Relaxed structures from a DFT study of N on Se's site in free-standing monolayer WSe2 (2H) under 4% biaxial tension

They can include metastable forms and reference structures, such as a clean host or a free molecule. Learned potentials proposed many of the starting structures, and made any amorphous part.

A slab (NSe71W36, charge +2, net moment 3 μB), relaxed in r2SCAN+rVV10:
108
Lattice="20.5869 0 0 -10.2934 17.8287 0 0 0 19" pbc="T T F"
Se -0.002 1.975 7.718
Se 3.411 1.99 8.019
Se 6.864 1.979 8.029
Se 10.294 1.982 8.045
Se 13.727 1.98 8.033
Se 17.175 1.988 8.019
Se -1.713 4.936 8.019
Se 1.715 4.935 8.02
Se 5.138 4.946 8.031
Se 15.449 4.945 8.032
Se 8.574 4.954 8.04
Se 12.016 4.953 8.041
Se -3.423 7.923 8.032
Se 0 7.919 8.024
Se 3.425 7.927 8.031
Se 6.862 7.923 8.042
Se 10.294 7.921 8.043
Se 13.727 7.923 8.042
Se -5.149 10.891 8.042
Se -1.718 10.894 8.042
Se 1.72 10.893 8.044
Se 5.149 10.892 8.045
Se 8.577 10.901 8.041
Se 12.011 10.9 8.04
Se -6.867 13.875 8.033
Se -3.431 13.867 8.039
Se 0 13.864 8.045
Se 3.433 13.868 8.041
Se 6.867 13.874 8.036
Se 10.292 13.87 8.025
Se -8.587 16.847 8.004
Se -5.148 16.836 8.019
Se -1.719 16.842 8.041
Se 1.721 16.841 8.042
Se 5.147 16.835 8.024
Se 8.585 16.847 8.007
W 3.419 0.006 9.628
W 17.167 0.007 9.632
W -0.001 0.161 9.563
W -1.548 2.876 9.581
W 1.542 2.873 9.585
W 5.145 2.961 9.643
W 15.449 2.964 9.646
W -3.422 5.941 9.647
W 0.001 5.927 9.635
W 3.424 5.948 9.645
W 8.593 14.874 9.642
W 11.995 14.874 9.64
W 6.845 0.002 9.653
W 10.295 -0.001 9.661
W 13.74 0.002 9.657
W 8.569 2.976 9.66
W 12.018 2.974 9.662
W 6.851 5.937 9.658
W 10.295 5.938 9.661
W 13.737 5.938 9.659
W -5.141 8.905 9.66
W -1.708 8.904 9.657
W 1.709 8.902 9.657
W 5.144 8.904 9.661
W 8.578 8.919 9.661
W 12.01 8.917 9.66
W -6.863 11.894 9.659
W -3.436 11.886 9.661
W 0.001 11.879 9.662
W 3.436 11.888 9.663
W 6.864 11.894 9.661
W 10.295 11.893 9.657
W -5.15 14.864 9.653
W -1.719 14.861 9.66
W 1.718 14.859 9.662
W 5.152 14.864 9.657
N -0.003 1.971 10.486
Se 3.343 1.985 11.23
Se 17.248 1.984 11.234
Se -1.683 4.877 11.235
Se 1.685 4.876 11.234
Se -8.626 16.911 11.23
Se 8.628 16.914 11.232
Se 6.847 1.977 11.279
Se 10.293 1.982 11.278
Se 13.743 1.979 11.28
Se 5.125 4.936 11.269
Se 15.462 4.937 11.272
Se 8.571 4.953 11.28
Se 12.018 4.952 11.281
Se -3.417 7.911 11.28
Se 0 7.897 11.274
Se 3.418 7.913 11.282
Se 6.861 7.921 11.28
Se 10.294 7.922 11.279
Se 13.729 7.922 11.279
Se -5.15 10.893 11.278
Se -1.718 10.889 11.278
Se 1.718 10.887 11.279
Se 5.15 10.892 11.28
Se 8.58 10.904 11.28
Se 12.01 10.904 11.278
Se -6.876 13.89 11.271
Se -3.437 13.872 11.278
Se -0.001 13.865 11.278
Se 3.437 13.873 11.281
Se 6.878 13.89 11.274
Se 10.294 13.889 11.272
Se -5.17 16.848 11.269
Se -1.726 16.845 11.276
Se 1.726 16.843 11.279
Se 5.17 16.848 11.273

A slab (NSe71W36, charge +2, net moment 1 μB), relaxed in r2SCAN+rVV10:
108
Lattice="20.5869 0 0 -10.2934 17.8287 0 0 0 19" pbc="T T F"
Se 0.001 1.98 7.712
Se 3.423 1.979 8.018
Se 6.863 1.977 8.04
Se 10.294 1.985 8.047
Se 13.726 1.978 8.041
Se 17.166 1.979 8.016
Se -1.71 4.943 8.016
Se 1.71 4.944 8.018
Se 5.14 4.947 8.036
Se 15.447 4.948 8.035
Se 8.575 4.952 8.049
Se 12.012 4.952 8.049
Se -3.428 7.924 8.041
Se 0 7.935 8.023
Se 3.429 7.925 8.04
Se 6.861 7.921 8.049
Se 13.726 7.921 8.049
Se -5.15 10.893 8.048
Se -1.718 10.896 8.045
Se 1.718 10.896 8.045
Se 5.151 10.892 8.047
Se 8.579 10.897 8.049
Se 12.008 10.897 8.05
Se -6.86 13.868 8.041
Se -3.431 13.864 8.045
Se 0 13.866 8.046
Se 3.432 13.864 8.045
Se 6.861 13.868 8.04
Se 10.294 13.875 8.036
Se -8.582 16.847 8.017
Se -5.137 16.832 8.024
Se -1.714 16.839 8.045
Se 1.714 16.839 8.045
Se 5.137 16.832 8.023
Se 8.582 16.847 8.018
Se 10.294 7.923 8.052
W 3.431 -0.001 9.632
W 17.156 0 9.631
W 0.001 0.169 9.575
W -1.57 2.887 9.574
W 1.569 2.885 9.575
W 5.13 2.963 9.645
W 15.46 2.964 9.645
W -3.415 5.929 9.645
W -0.001 5.942 9.631
W 3.416 5.931 9.645
W -8.58 14.877 9.646
W 8.581 14.876 9.645
W 10.293 0.004 9.665
W 8.574 2.969 9.666
W 12.014 2.971 9.666
W 6.852 5.937 9.664
W 10.293 5.942 9.67
W 13.736 5.936 9.664
W -5.144 8.91 9.666
W -1.709 8.908 9.658
W 1.711 8.909 9.658
W 5.143 8.91 9.666
W 8.578 8.913 9.67
W 12.01 8.915 9.67
W -6.863 11.889 9.666
W -3.435 11.884 9.665
W -0.001 11.884 9.664
W 3.437 11.882 9.665
W 6.865 11.89 9.666
W 10.293 11.897 9.665
W -5.149 14.864 9.658
W -1.716 14.857 9.664
W 1.717 14.858 9.664
W 5.149 14.864 9.658
W -3.438 17.827 9.658
W 3.439 17.825 9.658
N 0.001 1.981 10.431
Se 3.353 1.978 11.228
Se 17.237 1.978 11.227
Se -1.673 4.883 11.228
Se 1.674 4.885 11.227
Se -8.616 16.908 11.228
Se 8.616 16.908 11.227
Se 6.844 1.976 11.277
Se 10.294 1.983 11.285
Se 13.745 1.976 11.275
Se 5.122 4.937 11.272
Se 8.57 4.949 11.285
Se 12.017 4.949 11.285
Se 15.466 4.937 11.272
Se -3.417 7.908 11.275
Se 0 7.91 11.274
Se 3.418 7.909 11.276
Se 6.856 7.918 11.285
Se 10.294 7.923 11.288
Se 13.731 7.918 11.285
Se -5.149 10.893 11.285
Se -1.716 10.889 11.28
Se 1.716 10.889 11.28
Se 5.15 10.893 11.285
Se 8.58 10.903 11.285
Se 12.008 10.903 11.285
Se -6.868 13.885 11.276
Se -3.435 13.869 11.281
Se 0.001 13.866 11.282
Se 3.436 13.868 11.28
Se 6.869 13.885 11.276
Se 10.294 13.895 11.272
Se -5.158 16.844 11.275
Se -1.72 16.84 11.28
Se 1.72 16.841 11.28
Se 5.159 16.844 11.274

A slab (NSe71W36, charge +1), relaxed in r2SCAN+rVV10:
108
Lattice="20.5869 0 0 -10.2934 17.8287 0 0 0 19" pbc="T T F"
Se 0.001 1.98 7.713
Se 3.42 1.981 8.019
Se 6.864 1.976 8.041
Se 10.294 1.98 8.043
Se 13.725 1.976 8.041
Se 17.168 1.981 8.019
Se -1.71 4.94 8.019
Se 1.712 4.94 8.019
Se 5.144 4.949 8.036
Se 15.444 4.95 8.036
Se 8.578 4.951 8.046
Se 12.01 4.951 8.046
Se -3.428 7.925 8.041
Se 0 7.934 8.024
Se 3.429 7.925 8.041
Se 6.862 7.922 8.046
Se 10.294 7.923 8.048
Se 13.726 7.923 8.046
Se -5.147 10.894 8.043
Se -1.715 10.898 8.04
Se 1.716 10.898 8.04
Se 5.148 10.894 8.043
Se 8.578 10.895 8.046
Se 12.01 10.895 8.046
Se -6.859 13.867 8.042
Se -3.428 13.864 8.04
Se 0.001 13.866 8.04
Se 3.429 13.864 8.04
Se 6.86 13.867 8.041
Se 10.294 13.87 8.037
Se -8.585 16.847 8.019
Se -5.137 16.831 8.024
Se -1.712 16.835 8.04
Se 1.713 16.835 8.04
Se 5.137 16.832 8.024
Se 8.586 16.847 8.019
W 3.43 -0.001 9.632
W 17.157 0 9.632
W 0 0.173 9.575
W -1.564 2.883 9.575
W 1.565 2.883 9.575
W 5.13 2.963 9.645
W 15.459 2.963 9.645
W -3.415 5.93 9.645
W 0.001 5.941 9.632
W 3.417 5.93 9.644
W -8.581 14.876 9.645
W 8.581 14.876 9.645
W 10.294 0 9.663
W 8.577 2.968 9.664
W 12.012 2.968 9.664
W 6.853 5.936 9.662
W 10.294 5.94 9.667
W 13.735 5.936 9.662
W -5.143 8.912 9.664
W -1.709 8.911 9.657
W 1.71 8.911 9.656
W 5.144 8.913 9.664
W 8.577 8.914 9.667
W 12.011 8.914 9.667
W -6.861 11.888 9.664
W -3.431 11.884 9.663
W 0.001 11.886 9.662
W 3.432 11.884 9.663
W 6.862 11.888 9.664
W 10.294 11.896 9.663
W -5.145 14.862 9.657
W -1.714 14.855 9.662
W 1.715 14.855 9.662
W 5.147 14.863 9.657
W -3.436 17.824 9.657
W 3.437 17.824 9.657
N 0 1.98 10.444
Se 3.351 1.981 11.226
Se 17.238 1.98 11.227
Se -1.675 4.88 11.227
Se 1.676 4.881 11.226
Se -8.619 16.908 11.227
Se 8.619 16.908 11.227
Se 6.846 1.975 11.273
Se 10.294 1.979 11.285
Se 13.742 1.975 11.273
Se 5.127 4.939 11.27
Se 8.573 4.948 11.285
Se 12.015 4.948 11.285
Se 15.461 4.94 11.27
Se -3.418 7.91 11.273
Se 0 7.911 11.272
Se 3.419 7.911 11.273
Se 6.857 7.919 11.285
Se 10.294 7.923 11.287
Se 13.731 7.919 11.285
Se -5.145 10.895 11.286
Se -1.714 10.892 11.281
Se 1.715 10.892 11.281
Se 5.146 10.895 11.285
Se 8.579 10.901 11.285
Se 12.009 10.901 11.285
Se -6.866 13.883 11.273
Se -3.432 13.868 11.281
Se 0.001 13.866 11.284
Se 3.433 13.868 11.281
Se 6.867 13.883 11.273
Se 10.294 13.889 11.271
Se -5.156 16.843 11.273
Se -1.717 16.837 11.281
Se 1.719 16.837 11.281
Se 5.157 16.843 11.273

A slab (NSe71W36, net moment 1 μB), relaxed in r2SCAN+rVV10:
108
Lattice="20.5869 0 0 -10.2934 17.8287 0 0 0 19" pbc="T T F"
Se 0 1.98 7.717
Se 3.415 1.987 8.013
Se 6.859 1.979 8.035
Se 10.294 1.981 8.04
Se 13.73 1.979 8.035
Se 17.173 1.986 8.011
Se -1.712 4.934 8.011
Se 1.714 4.933 8.013
Se 5.145 4.95 8.029
Se 8.577 4.95 8.042
Se 12.011 4.95 8.042
Se 15.443 4.95 8.029
Se -3.427 7.919 8.035
Se 0 7.924 8.02
Se 3.428 7.92 8.035
Se 6.861 7.923 8.042
Se 10.294 7.923 8.043
Se 13.727 7.923 8.042
Se -5.147 10.894 8.041
Se -1.716 10.894 8.038
Se 1.716 10.894 8.038
Se 5.148 10.894 8.04
Se 8.578 10.896 8.042
Se 12.01 10.896 8.042
Se -6.863 13.87 8.036
Se -3.431 13.866 8.038
Se 0 13.866 8.037
Se 3.432 13.866 8.037
Se 6.864 13.87 8.035
Se 10.294 13.869 8.029
Se -8.592 16.849 8.012
Se -5.145 16.837 8.021
Se -1.716 16.838 8.038
Se 1.716 16.838 8.037
Se 5.146 16.837 8.02
Se 8.593 16.848 8.012
W 3.421 0.005 9.627
W 17.166 0.005 9.626
W 0 0.179 9.57
W -1.56 2.88 9.569
W 1.559 2.88 9.571
W 5.129 2.971 9.641
W 15.46 2.971 9.641
W -3.421 5.925 9.641
W 0.001 5.93 9.627
W 3.423 5.926 9.641
W -8.587 14.873 9.641
W 8.588 14.872 9.641
W 6.852 -0.001 9.653
W 10.294 0.001 9.659
W 13.735 -0.002 9.652
W 8.574 2.967 9.66
W 12.015 2.967 9.659
W 6.854 5.937 9.658
W 10.294 5.941 9.663
W 13.734 5.937 9.658
W -5.141 8.911 9.66
W -1.709 8.905 9.653
W 1.71 8.905 9.653
W 5.142 8.911 9.66
W 8.578 8.914 9.663
W 12.011 8.914 9.663
W -6.861 11.891 9.66
W -3.432 11.884 9.659
W 0 11.885 9.658
W 3.433 11.884 9.658
W 6.862 11.891 9.659
W 10.294 11.895 9.658
W -5.151 14.866 9.653
W -1.715 14.857 9.658
W 1.716 14.857 9.657
W 5.152 14.866 9.652
N -0.001 1.98 10.477
Se 3.343 1.986 11.228
Se 17.246 1.985 11.227
Se -1.675 4.871 11.227
Se 1.677 4.872 11.227
Se -8.628 16.912 11.228
Se 8.627 16.912 11.227
Se 6.841 1.978 11.271
Se 10.295 1.98 11.28
Se 13.748 1.978 11.27
Se 5.128 4.941 11.269
Se 8.573 4.948 11.28
Se 12.016 4.948 11.28
Se 15.46 4.94 11.269
Se -3.417 7.904 11.271
Se 0 7.899 11.267
Se 3.419 7.905 11.271
Se 6.857 7.92 11.28
Se 10.294 7.923 11.283
Se 13.731 7.92 11.28
Se -5.146 10.895 11.281
Se -1.714 10.888 11.276
Se 1.715 10.888 11.275
Se 5.147 10.895 11.28
Se 8.578 10.901 11.28
Se 12.009 10.901 11.28
Se -6.871 13.886 11.271
Se -3.435 13.87 11.276
Se 0.001 13.866 11.279
Se 3.436 13.87 11.275
Se 6.872 13.886 11.271
Se 10.294 13.888 11.269
Se -5.167 16.849 11.268
Se -1.721 16.839 11.276
Se 1.722 16.839 11.275
Se 5.167 16.849 11.266

A slab (NSe71W36, charge +1), relaxed in HSE06:
108
Lattice="20.5122 0 0 -10.2561 17.7641 0 0 0 19" pbc="T T F"
Se 0 1.974 7.719
Se 3.41 1.971 8.02
Se 6.84 1.969 8.041
Se 10.256 1.975 8.043
Se 13.673 1.97 8.04
Se 17.102 1.971 8.02
Se -1.703 4.928 8.02
Se 1.703 4.928 8.02
Se 5.124 4.932 8.035
Se 8.546 4.934 8.046
Se 11.966 4.934 8.046
Se 15.388 4.932 8.035
Se -3.416 7.899 8.041
Se 0 7.912 8.022
Se 3.416 7.9 8.04
Se 6.837 7.894 8.046
Se 10.256 7.895 8.047
Se 13.676 7.895 8.046
Se -5.129 10.855 8.043
Se -1.71 10.861 8.04
Se 1.71 10.861 8.04
Se 5.129 10.855 8.043
Se 8.547 10.857 8.046
Se 11.966 10.857 8.046
Se -6.832 13.816 8.041
Se -3.414 13.813 8.04
Se 0 13.816 8.039
Se 3.414 13.813 8.04
Se 6.833 13.816 8.04
Se 10.256 13.821 8.035
Se -8.549 16.786 8.02
Se -5.113 16.768 8.023
Se -1.705 16.775 8.04
Se 1.705 16.775 8.04
Se 5.113 16.769 8.022
Se 8.549 16.786 8.02
W 0 0.17 9.572
W -1.562 2.876 9.571
W 1.562 2.875 9.572
W 5.111 2.953 9.641
W 15.402 2.953 9.641
W -3.403 5.91 9.641
W 0 5.927 9.629
W 3.404 5.911 9.641
W -8.549 14.822 9.641
W 8.549 14.822 9.641
W -6.832 17.761 9.629
W 6.832 17.761 9.628
W 10.256 0.001 9.659
W 8.545 2.959 9.66
W 11.967 2.959 9.66
W 6.827 5.915 9.659
W 10.256 5.921 9.664
W 13.685 5.915 9.659
W -5.125 8.881 9.66
W -1.704 8.882 9.653
W 1.704 8.882 9.653
W 5.126 8.882 9.66
W 8.546 8.882 9.664
W 11.966 8.882 9.664
W -6.836 11.845 9.66
W -3.42 11.842 9.66
W 0 11.845 9.658
W 3.42 11.842 9.659
W 6.837 11.845 9.66
W 10.256 11.855 9.659
W -5.125 14.808 9.653
W -1.707 14.802 9.658
W 1.708 14.802 9.658
W 5.125 14.808 9.653
W -3.421 17.759 9.653
W 3.422 17.759 9.653
N 0 1.974 10.425
Se 3.344 1.97 11.219
Se 17.169 1.97 11.218
Se -1.668 4.871 11.219
Se 1.669 4.872 11.218
Se -8.581 16.844 11.219
Se 8.581 16.844 11.218
Se 6.823 1.969 11.266
Se 10.256 1.973 11.279
Se 13.69 1.969 11.266
Se 5.107 4.922 11.264
Se 8.541 4.932 11.278
Se 11.971 4.932 11.278
Se 15.405 4.922 11.264
Se -3.407 7.884 11.266
Se 0 7.889 11.267
Se 3.407 7.885 11.266
Se 6.832 7.891 11.278
Se 10.256 7.895 11.281
Se 13.68 7.891 11.278
Se -5.127 10.856 11.279
Se -1.708 10.855 11.275
Se 1.708 10.855 11.275
Se 5.128 10.856 11.279
Se 8.547 10.862 11.278
Se 11.965 10.862 11.278
Se -6.841 13.832 11.266
Se -3.419 13.818 11.275
Se 0 13.816 11.278
Se 3.419 13.818 11.275
Se 6.841 13.832 11.266
Se 10.256 13.841 11.264
Se -5.133 16.78 11.267
Se -1.71 16.776 11.275
Se 1.711 16.776 11.275
Se 5.133 16.78 11.266

A slab (NSe71W36, net moment 1 μB), relaxed in HSE06:
108
Lattice="20.5122 0 0 -10.2561 17.7641 0 0 0 19" pbc="T T F"
Se 0 1.974 7.722
Se 3.404 1.978 8.009
Se 6.834 1.973 8.035
Se 10.257 1.975 8.041
Se 13.679 1.973 8.035
Se 17.109 1.978 8.009
Se -1.705 4.919 8.009
Se 1.706 4.919 8.009
Se 5.127 4.934 8.027
Se 8.547 4.934 8.043
Se 11.967 4.933 8.043
Se 15.386 4.934 8.027
Se -3.416 7.892 8.035
Se 0 7.9 8.018
Se 3.417 7.893 8.034
Se 6.837 7.895 8.043
Se 10.257 7.895 8.045
Se 13.676 7.895 8.043
Se -5.129 10.855 8.041
Se -1.71 10.856 8.038
Se 1.71 10.856 8.038
Se 5.13 10.855 8.04
Se 8.547 10.857 8.043
Se 11.966 10.857 8.043
Se -6.838 13.82 8.035
Se -3.418 13.816 8.038
Se 0 13.817 8.038
Se 3.419 13.816 8.038
Se 6.839 13.82 8.035
Se 10.256 13.818 8.027
Se -8.558 16.788 8.009
Se -5.123 16.775 8.018
Se -1.708 16.777 8.038
Se 1.709 16.777 8.038
Se 5.124 16.775 8.018
Se 8.559 16.788 8.009
W 3.412 0.004 9.621
W 6.828 -0.001 9.648
W 13.685 -0.001 9.648
W 17.101 0.004 9.621
W 0 0.174 9.564
W -1.559 2.874 9.563
W 1.558 2.873 9.564
W 5.11 2.962 9.636
W 15.404 2.962 9.636
W -3.41 5.904 9.636
W 0 5.913 9.621
W 3.411 5.904 9.636
W -1.703 8.874 9.648
W 1.704 8.874 9.648
W -8.557 14.819 9.636
W -5.132 14.812 9.648
W 5.132 14.812 9.648
W 8.558 14.819 9.636
W 10.257 0.002 9.656
W 8.543 2.958 9.656
W 11.971 2.958 9.656
W 6.829 5.916 9.655
W 10.257 5.921 9.661
W 13.684 5.916 9.655
W -5.123 8.879 9.656
W 5.124 8.88 9.656
W 8.547 8.882 9.66
W 11.966 8.882 9.661
W -6.837 11.848 9.656
W -3.42 11.842 9.656
W 0 11.843 9.655
W 3.421 11.842 9.656
W 6.838 11.848 9.656
W 10.257 11.853 9.655
W -1.709 14.803 9.655
W 1.71 14.803 9.655
N 0 1.974 10.463
Se 3.333 1.978 11.217
Se 17.181 1.977 11.217
Se -1.669 4.857 11.217
Se 1.67 4.858 11.217
Se -8.593 16.85 11.217
Se 8.594 16.85 11.217
Se 6.815 1.972 11.263
Se 10.257 1.974 11.274
Se 13.699 1.972 11.263
Se 5.108 4.923 11.262
Se 8.541 4.931 11.273
Se 11.972 4.931 11.273
Se 15.405 4.923 11.262
Se -3.405 7.875 11.263
Se 0 7.873 11.259
Se 3.406 7.876 11.263
Se 6.832 7.891 11.273
Se 10.257 7.895 11.278
Se 13.681 7.891 11.273
Se -1.708 10.849 11.268
Se 1.709 10.849 11.268
Se -5.127 10.856 11.274
Se 5.128 10.856 11.274
Se 8.547 10.863 11.273
Se 11.966 10.863 11.273
Se -6.848 13.837 11.263
Se -3.423 13.821 11.268
Se 0 13.816 11.272
Se 3.424 13.821 11.268
Se 6.848 13.837 11.263
Se 10.256 13.84 11.262
Se -5.147 16.788 11.259
Se -1.715 16.78 11.268
Se 1.716 16.78 11.268
Se 5.147 16.788 11.259

A slab (NSe71W36, charge -1), relaxed in r2SCAN+rVV10:
108
Lattice="20.5869 0 0 -10.2934 17.8287 0 0 0 19" pbc="T T F"
Se -0.001 1.98 7.711
Se 3.407 1.998 8.007
Se 6.854 1.983 8.036
Se 10.294 1.981 8.046
Se 13.734 1.982 8.036
Se 17.179 1.996 8.006
Se -1.716 4.924 8.006
Se 1.719 4.923 8.007
Se 8.579 4.95 8.048
Se 12.01 4.95 8.048
Se 5.152 4.955 8.025
Se 15.437 4.954 8.026
Se -3.428 7.915 8.036
Se 0.001 7.913 8.022
Se 3.43 7.915 8.036
Se 6.862 7.925 8.048
Se 13.727 7.924 8.048
Se -5.146 10.895 8.046
Se -1.715 10.891 8.044
Se 1.716 10.891 8.044
Se 5.148 10.895 8.046
Se 8.577 10.896 8.048
Se 12.012 10.896 8.048
Se -6.868 13.873 8.036
Se -3.434 13.868 8.044
Se 0 13.866 8.044
Se 3.435 13.868 8.044
Se 6.869 13.872 8.036
Se 10.294 13.862 8.026
Se -5.156 16.844 8.022
Se -1.719 16.84 8.044
Se 1.719 16.84 8.044
Se 5.156 16.842 8.022
Se 8.604 16.85 8.007
Se -8.604 16.851 8.007
Se 10.295 7.923 8.051
W 3.407 0.014 9.623
W 17.179 0.012 9.623
W 0 0.195 9.565
W -1.548 2.874 9.564
W 1.545 2.873 9.566
W 5.129 2.983 9.64
W 15.459 2.981 9.641
W 0.001 5.915 9.623
W 3.434 5.921 9.64
W 17.157 5.921 9.641
W 8.597 14.867 9.641
W 11.991 14.867 9.641
W 6.845 0.003 9.655
W 10.294 0.001 9.663
W 13.742 0.002 9.654
W 8.571 2.966 9.664
W 12.017 2.966 9.664
W 6.857 5.939 9.662
W 10.295 5.941 9.669
W 13.732 5.938 9.662
W -5.138 8.91 9.664
W -1.709 8.897 9.654
W 1.711 8.897 9.655
W 5.139 8.91 9.664
W 8.578 8.915 9.669
W 12.011 8.914 9.669
W -6.861 11.894 9.664
W -3.432 11.885 9.663
W 0.001 11.883 9.662
W 3.433 11.884 9.663
W 6.862 11.894 9.664
W 10.294 11.893 9.662
W -5.157 14.871 9.655
W -1.717 14.858 9.663
W 1.718 14.858 9.662
W 5.159 14.87 9.655
N -0.002 1.98 10.517
Se 3.329 1.997 11.228
Se 17.259 1.995 11.228
Se -1.677 4.855 11.228
Se 1.679 4.855 11.228
Se -8.643 16.919 11.228
Se 8.643 16.918 11.228
Se 6.831 1.982 11.274
Se 10.294 1.979 11.284
Se 13.756 1.982 11.274
Se 5.13 4.942 11.273
Se 8.572 4.947 11.284
Se 12.017 4.947 11.284
Se 15.459 4.941 11.273
Se -3.416 7.895 11.274
Se 0.001 7.882 11.265
Se 3.418 7.896 11.274
Se 6.856 7.92 11.284
Se 10.295 7.923 11.289
Se 13.733 7.92 11.284
Se -5.145 10.895 11.283
Se -1.713 10.882 11.277
Se 1.715 10.882 11.277
Se 5.147 10.895 11.284
Se 8.578 10.903 11.284
Se 12.011 10.903 11.284
Se -6.878 13.893 11.274
Se -3.441 13.874 11.277
Se 0.001 13.866 11.282
Se 3.442 13.873 11.277
Se 6.88 13.892 11.274
Se 10.294 13.887 11.273
Se -1.727 16.843 11.277
Se 1.727 16.843 11.277
Se -5.182 16.859 11.265
Se 5.182 16.858 11.265

A slab (NSe71W36, charge -1), relaxed in HSE06:
108
Lattice="20.5122 0 0 -10.2561 17.7641 0 0 0 19" pbc="T T F"
Se -0.001 1.974 7.722
Se 3.392 1.99 8.011
Se 6.828 1.977 8.036
Se 10.257 1.974 8.044
Se 13.686 1.976 8.036
Se 17.119 1.989 8.011
Se -1.709 4.904 8.01
Se 1.711 4.903 8.011
Se 5.134 4.937 8.025
Se 8.548 4.932 8.045
Se 11.966 4.932 8.045
Se 15.381 4.936 8.025
Se -3.415 7.885 8.036
Se 0.001 7.884 8.023
Se 3.417 7.885 8.036
Se 6.836 7.897 8.045
Se 10.257 7.895 8.047
Se 13.678 7.896 8.045
Se -5.128 10.855 8.044
Se -1.709 10.851 8.043
Se 1.71 10.851 8.044
Se 5.129 10.856 8.044
Se 8.545 10.857 8.046
Se 11.968 10.857 8.046
Se -6.844 13.824 8.036
Se -3.422 13.819 8.043
Se 0.001 13.816 8.043
Se 3.424 13.819 8.044
Se 6.845 13.824 8.036
Se 10.257 13.811 8.025
Se -8.573 16.792 8.011
Se -5.137 16.783 8.023
Se -1.713 16.78 8.043
Se 1.714 16.78 8.043
Se 5.138 16.782 8.024
Se 8.574 16.792 8.011
W 3.398 0.012 9.622
W 17.115 0.012 9.623
W 0 0.194 9.567
W -1.543 2.865 9.566
W 1.541 2.863 9.568
W 5.111 2.976 9.638
W 15.403 2.974 9.639
W 0.001 5.896 9.623
W 3.424 5.899 9.638
W 17.091 5.898 9.639
W 8.569 14.811 9.639
W 11.944 14.811 9.638
W 6.821 0.003 9.651
W 10.257 0.002 9.658
W 13.693 0.003 9.651
W 8.541 2.956 9.658
W 11.973 2.956 9.658
W 6.833 5.918 9.656
W 10.257 5.921 9.662
W 13.682 5.918 9.656
W -5.12 8.878 9.658
W -1.702 8.866 9.651
W 1.704 8.865 9.651
W 5.121 8.879 9.658
W 8.547 8.882 9.662
W 11.967 8.882 9.662
W -3.42 11.841 9.658
W 0.001 11.841 9.658
W 3.421 11.841 9.658
W 10.257 11.849 9.656
W -6.836 11.851 9.658
W 6.838 11.851 9.659
W -5.139 14.817 9.651
W -1.71 14.804 9.657
W 1.712 14.804 9.658
W 5.14 14.817 9.651
N 0 1.974 10.516
Se 3.32 1.99 11.223
Se 17.194 1.989 11.224
Se -1.672 4.84 11.224
Se 1.675 4.84 11.224
Se -8.61 16.855 11.224
Se 8.611 16.855 11.224
Se 6.808 1.977 11.265
Se 10.257 1.973 11.274
Se 13.706 1.976 11.266
Se 5.115 4.926 11.267
Se 8.542 4.93 11.274
Se 11.972 4.93 11.274
Se 15.4 4.926 11.267
Se -3.405 7.868 11.266
Se 0.001 7.856 11.259
Se 3.407 7.868 11.266
Se 6.832 7.893 11.274
Se 10.257 7.895 11.278
Se 13.682 7.892 11.274
Se -1.708 10.844 11.269
Se 1.709 10.844 11.269
Se -5.127 10.856 11.274
Se 5.128 10.856 11.275
Se 8.547 10.862 11.274
Se 11.967 10.862 11.274
Se -6.854 13.841 11.266
Se -3.428 13.823 11.269
Se 0 13.816 11.273
Se 3.429 13.823 11.269
Se 6.856 13.841 11.266
Se 10.257 13.833 11.267
Se -5.161 16.797 11.259
Se -1.72 16.782 11.269
Se 1.721 16.782 11.269
Se 5.162 16.797 11.26
